Relaxed structures from a DFT study of one CH4 molecule in organosilicate glass (SiCOH) with one methyl group to three Si (modelled as Si30C10O55H30)

They can include metastable forms, forms that only their symmetry keeps from distorting, and reference structures, such as a clean host or a free molecule. Many lattices were held, and may come from another functional. Learned potentials proposed many of the starting structures, and made any amorphous part.

A cell of the film with one added CH4 (11 C, 34 H, 55 O and 30 Si atoms), relaxed in r2SCAN+rVV10:
130
Lattice="11.9281 0.253 0.5191 0.2599 12.0237 -0.0703 0.5195 -0.0606 11.5323" pbc="T T T"
O 7.859 9.818 0.299
Si 4.545 11.248 0.425
O 6.08 11.77 0.427
O 10.344 1.891 0.473
Si 11.821 2.534 0.523
C 0.449 9.86 0.487
O 0.884 1.184 0.635
H 11.68 10.869 0.627
H 11.928 9.126 0.847
O 3.331 0.351 1.113
O 5.005 7.364 1.21
O 8.372 7.451 1.229
Si 8.896 5.919 1.265
O 4.418 9.909 1.308
O 4.121 3.163 1.374
O 11.872 3.873 1.419
Si 11.83 5.482 1.642
H 7.902 3.734 1.657
H 6.665 4.997 1.694
Si 8.025 8.955 1.663
Si 1.923 0.752 1.793
C 7.687 4.751 2.001
O 10.326 5.904 2.054
Si 5.073 8.685 2.135
O 0.908 5.654 2.292
Si 0.824 10.102 2.272
H 9.815 0.661 2.381
O 6.622 8.991 2.48
O 1.567 11.539 2.547
O 9.189 9.587 2.561
O 2.22 1.99 2.789
O 1.794 8.922 2.795
Si 3.487 3.017 2.859
H 8.186 0.541 3.037
H 7.723 4.759 3.094
H 5.966 11.633 3.236
C 9.242 0.358 3.26
O 2.967 4.441 3.386
O 4.269 8.412 3.496
Si 9.819 10.631 3.637
Si 1.69 5.4 3.699
O 11.417 10.338 3.713
O 4.625 2.455 3.835
H 4.296 11.411 3.787
Si 2.713 8.347 4.002
H 9.531 1.005 4.096
H 7.582 6.863 4.115
C 5.309 11.676 4.112
O 2.283 6.805 4.246
H 9.28 7.316 4.415
H 7.433 1.924 4.697
H 5.646 10.911 4.821
Si 5.08 1.334 4.937
C 8.362 6.944 4.875
C 0.593 4.639 4.962
H 5.17 6.537 5.098
O 9.194 10.301 5.09
H 12.197 3.894 5.165
H 8.544 5.963 5.321
H 2.613 10.404 5.323
H 6.009 5.002 5.362
H 4.244 5.062 5.398
C 6.748 1.834 5.546
C 2.608 9.332 5.546
H 8.021 7.634 5.647
H 11.627 5.501 5.656
C 5.15 5.606 5.673
H 1.119 4.534 5.918
H 6.724 2.806 6.045
O 3.961 1.369 6.149
H 1.722 9.11 6.147
H 12.144 0.919 6.167
H 7.176 1.111 6.248
H 11.564 8.829 6.222
H 3.487 9.12 6.162
Si 9.549 10.13 6.657
H 10.263 7.794 6.823
C 10.747 8.767 6.948
H 0.726 1.697 6.997
H 1.234 11.971 7.009
C 12.215 0.983 7.26
O 10.079 11.536 7.257
O 8.115 9.816 7.359
Si 5.22 5.921 7.467
Si 3.806 1.455 7.739
O 9.627 2.104 7.764
O 6.676 6.551 7.874
O 4.054 6.961 7.944
Si 10.56 0.77 8.008
H 11.173 8.8 7.956
O 2.677 2.555 8.117
O 5.712 10.592 8.071
O 5.035 4.534 8.325
O 3.322 0.031 8.357
O 5.222 1.902 8.411
O 7.412 3.425 8.419
Si 7.153 10.075 8.6
O 3.381 9.428 8.682
Si 8.954 3.142 8.8
O 9.787 4.529 8.786
Si 5.889 3.29 8.922
Si 4.307 10.74 8.876
O 1.805 4.82 9.076
Si 3.37 7.863 9.098
O 8.87 6.941 9.303
Si 7.271 7.133 9.259
O 1.827 7.42 9.312
Si 2.144 3.288 9.445
O 6.903 8.695 9.403
O 11.452 6.443 9.54
O 10.617 0.555 9.642
Si 9.966 5.83 9.731
Si 0.996 6.087 9.687
O 7.788 11.134 9.65
O 0.801 2.563 9.994
O 8.976 2.497 10.289
O 4.605 10.895 10.447
O 5.82 3.314 10.546
O 6.537 6.387 10.502
O 4.198 7.695 10.483
O 3.209 3.158 10.66
Si 9.848 1.269 10.882
O 9.741 5.396 11.265
O 0.868 5.924 11.29
Si 5.156 6.69 11.311
Si 7.975 11.21 11.259
Si 4.522 3.71 11.433
H 1.879 9.849 11.41
O 4.368 5.31 11.534
O 8.884 0.239 11.658

A cell of the film with one added CH4 (11 C, 34 H, 55 O and 30 Si atoms), relaxed in r2SCAN+rVV10:
130
Lattice="11.9281 0.253 0.5191 0.2599 12.0237 -0.0703 0.5195 -0.0606 11.5323" pbc="T T T"
O 4.167 5.326 0.178
Si 4.774 11.139 0.248
O 6.287 11.724 0.26
C 0.621 9.194 0.445
O 3.458 0.278 0.633
O 1.161 1.445 0.964
O 11.47 3.674 0.967
H 11.908 8.56 0.99
O 5.322 7.436 1.143
O 4.634 9.967 1.346
Si 9.144 5.932 1.375
O 8.666 7.47 1.44
Si 11.95 5.138 1.472
O 4.125 3.118 1.57
Si 8.163 8.973 1.629
Si 2.247 0.511 1.686
H 6.959 4.912 1.799
H 8.276 3.764 2.091
O 1.148 4.709 2.07
O 10.636 5.88 2.055
Si 5.289 8.712 2.13
Si 0.993 9.791 2.141
O 1.878 11.151 2.084
C 7.967 4.808 2.216
O 9.302 9.899 2.262
H 10.106 0.914 2.428
O 6.823 9.013 2.549
O 2.84 1.292 2.965
O 1.805 8.688 2.996
H 8.472 0.816 3.087
Si 3.734 2.643 3.069
C 9.518 0.556 3.273
H 7.911 5.026 3.287
O 2.807 6.311 3.305
O 4.408 8.392 3.432
Si 9.999 10.774 3.438
H 6.709 11.662 3.388
Si 1.867 5.007 3.496
O 11.572 10.386 3.49
O 2.851 3.76 3.817
Si 2.915 7.847 3.817
H 5.031 11.323 3.82
O 5.053 2.343 3.931
H 9.847 1.079 4.178
C 5.999 11.638 4.221
H 3.219 10.437 4.597
C 0.613 5.17 4.832
O 9.343 10.294 4.838
H 7.851 2.215 4.872
H 6.343 10.876 4.928
H 1.504 10.752 4.977
H 2.432 0.053 5.067
Si 5.597 1.28 5.064
H 5.244 6.174 5.18
H 11.936 6.325 5.222
C 2.535 11.023 5.209
H 11.862 4.563 5.329
H 6.024 4.6 5.364
H 4.279 4.735 5.558
C 2.723 7.911 5.644
H 0.496 1.179 5.735
C 7.198 1.933 5.703
H 1.07 5.203 5.826
C 5.229 5.241 5.754
H 11.715 8.748 5.884
H 1.822 8.431 5.968
H 2.702 6.902 6.063
H 3.576 8.431 6.085
O 4.477 1.232 6.275
H 7.729 1.185 6.301
H 7.073 2.817 6.333
H 2.734 10.824 6.262
Si 9.788 10.138 6.383
H 10.368 7.774 6.498
C 10.916 8.713 6.631
C 0.441 1.103 6.825
O 10.471 11.532 6.867
H 1.276 0.495 7.172
H 0.561 2.11 7.235
O 8.386 9.897 7.157
Si 5.454 5.59 7.53
H 11.367 8.697 7.628
Si 4.192 1.27 7.848
O 9.689 1.952 7.831
O 6.946 6.199 7.803
Si 10.751 0.699 7.879
O 5.919 10.43 7.862
O 4.363 6.686 8.037
O 3.091 2.405 8.183
O 3.847 11.878 8.325
Si 7.379 9.952 8.38
O 5.279 4.266 8.478
O 3.623 9.196 8.546
O 5.558 1.649 8.659
O 7.664 3.292 8.809
Si 4.566 10.498 8.76
Si 9.22 2.956 9.002
O 10.074 4.326 8.967
O 1.872 4.553 8.981
Si 7.494 6.947 9.129
Si 3.609 7.658 9.075
O 7.147 8.51 9.056
Si 6.124 3.077 9.19
O 9.089 6.767 9.219
O 2.074 7.177 9.243
O 10.763 0.176 9.44
Si 2.404 3.101 9.454
O 7.958 10.959 9.508
Si 1.208 5.877 9.647
O 11.639 6.341 9.595
Si 10.165 5.714 9.796
O 1.182 2.154 9.948
O 4.982 10.499 10.314
O 9.445 2.229 10.436
O 6.733 6.341 10.432
O 4.362 7.579 10.509
Si 10.18 0.83 10.802
O 5.956 3.139 10.801
O 3.354 3.233 10.758
Si 8.122 10.998 11.114
O 9.849 5.434 11.348
O 1.162 5.679 11.252
Si 5.406 6.645 11.322
Si 0.609 1.941 11.451
H 2.062 8.864 11.451
O 9.409 11.88 11.485
Si 4.657 3.66 11.62
O 8.312 9.496 11.687
O 11.356 1.107 11.867
H 12.553 10.159 11.913

A cell of the film (10 C, 30 H, 55 O and 30 Si atoms), relaxed in r2SCAN+rVV10:
125
Lattice="11.9281 0.253 0.5191 0.2599 12.0237 -0.0703 0.5195 -0.0606 11.5323" pbc="T T T"
Si 4.698 11.123 0.392
O 6.223 11.669 0.376
C 0.61 9.73 0.456
O 1.034 1.062 0.619
H 11.844 10.74 0.595
H 12.089 8.997 0.816
O 3.478 0.217 1.085
Si 9.079 5.816 1.246
O 5.126 7.226 1.197
O 8.573 7.351 1.16
O 4.283 3.032 1.34
O 4.601 9.784 1.278
O 12.015 3.748 1.391
H 6.91 4.719 1.502
Si 12.003 5.357 1.619
Si 8.184 8.838 1.617
Si 2.075 0.623 1.771
O 10.508 5.807 2.036
H 8.223 3.69 2.089
C 7.854 4.721 2.056
Si 5.233 8.552 2.112
Si 0.982 9.968 2.243
H 10.036 0.544 2.341
O 1.091 5.508 2.267
O 6.791 8.825 2.451
O 9.338 9.493 2.512
O 1.718 11.408 2.523
O 2.384 1.86 2.765
Si 3.659 2.879 2.829
O 1.955 8.787 2.759
H 8.402 0.468 2.99
H 7.645 5.045 3.08
C 9.451 0.256 3.218
H 6.147 11.471 3.236
O 3.152 4.304 3.368
O 4.433 8.309 3.48
Si 9.981 10.521 3.594
Si 1.875 5.266 3.675
O 11.572 10.195 3.682
H 4.457 11.276 3.733
O 4.799 2.306 3.796
Si 2.874 8.223 3.972
H 9.756 0.893 4.057
C 5.462 11.528 4.089
O 2.466 6.674 4.211
H 0.416 3.532 4.612
H 7.607 1.732 4.694
H 5.765 10.761 4.812
Si 5.238 1.188 4.909
C 0.783 4.509 4.945
O 9.331 10.205 5.04
H 5.419 6.452 5.079
H 4.48 4.974 5.317
H 2.762 10.278 5.292
H 6.244 4.908 5.354
C 6.905 1.673 5.531
C 2.736 9.205 5.514
H 0.38 0.5 5.625
C 5.375 5.512 5.638
H 11.846 5.398 5.678
H 1.331 4.36 5.883
H 6.89 2.656 6.009
O 4.113 1.236 6.115
H 1.828 8.996 6.085
H 11.669 8.651 6.151
H 3.591 8.982 6.158
H 7.308 0.958 6.257
H 10.299 7.645 6.639
Si 9.685 10 6.605
C 0.45 0.579 6.716
C 10.827 8.583 6.847
H 0.89 1.549 6.959
H 1.394 11.824 6.996
O 10.257 11.377 7.233
O 8.248 9.712 7.309
Si 5.398 5.8 7.438
Si 3.957 1.32 7.706
O 9.789 1.958 7.735
O 6.851 6.424 7.865
O 4.225 6.832 7.915
H 11.218 8.524 7.867
Si 10.722 0.623 7.983
O 5.856 10.456 8.049
O 2.827 2.42 8.085
O 5.2 4.402 8.276
O 3.73 11.921 8.255
O 5.37 1.769 8.38
O 7.569 3.277 8.38
O 3.526 9.294 8.649
Si 7.305 9.955 8.566
Si 9.11 2.998 8.769
O 9.937 4.388 8.767
Si 4.451 10.606 8.848
Si 6.045 3.156 8.884
O 1.969 4.684 9.049
Si 3.526 7.73 9.065
O 9.033 6.8 9.314
Si 7.437 7.01 9.253
O 1.984 7.281 9.273
Si 2.3 3.151 9.416
O 7.082 8.575 9.379
O 11.608 6.294 9.53
O 10.773 0.414 9.618
O 7.94 11.023 9.609
Si 10.124 5.68 9.725
Si 1.16 5.949 9.662
O 0.955 2.432 9.969
O 9.126 2.355 10.258
O 4.741 10.76 10.42
O 5.976 3.191 10.507
O 6.688 6.273 10.492
O 4.348 7.569 10.454
O 3.366 3.015 10.629
Si 10.003 1.134 10.854
Si 8.118 11.096 11.22
O 9.908 5.235 11.261
O 1.048 5.793 11.266
Si 5.299 6.562 11.29
Si 4.677 3.577 11.398
H 2.042 9.717 11.382
O 4.513 5.177 11.493
O 9.299 12.129 11.563
O 8.5 9.64 11.793
O 11.018 1.7 11.975
Si 12.492 2.347 12.03
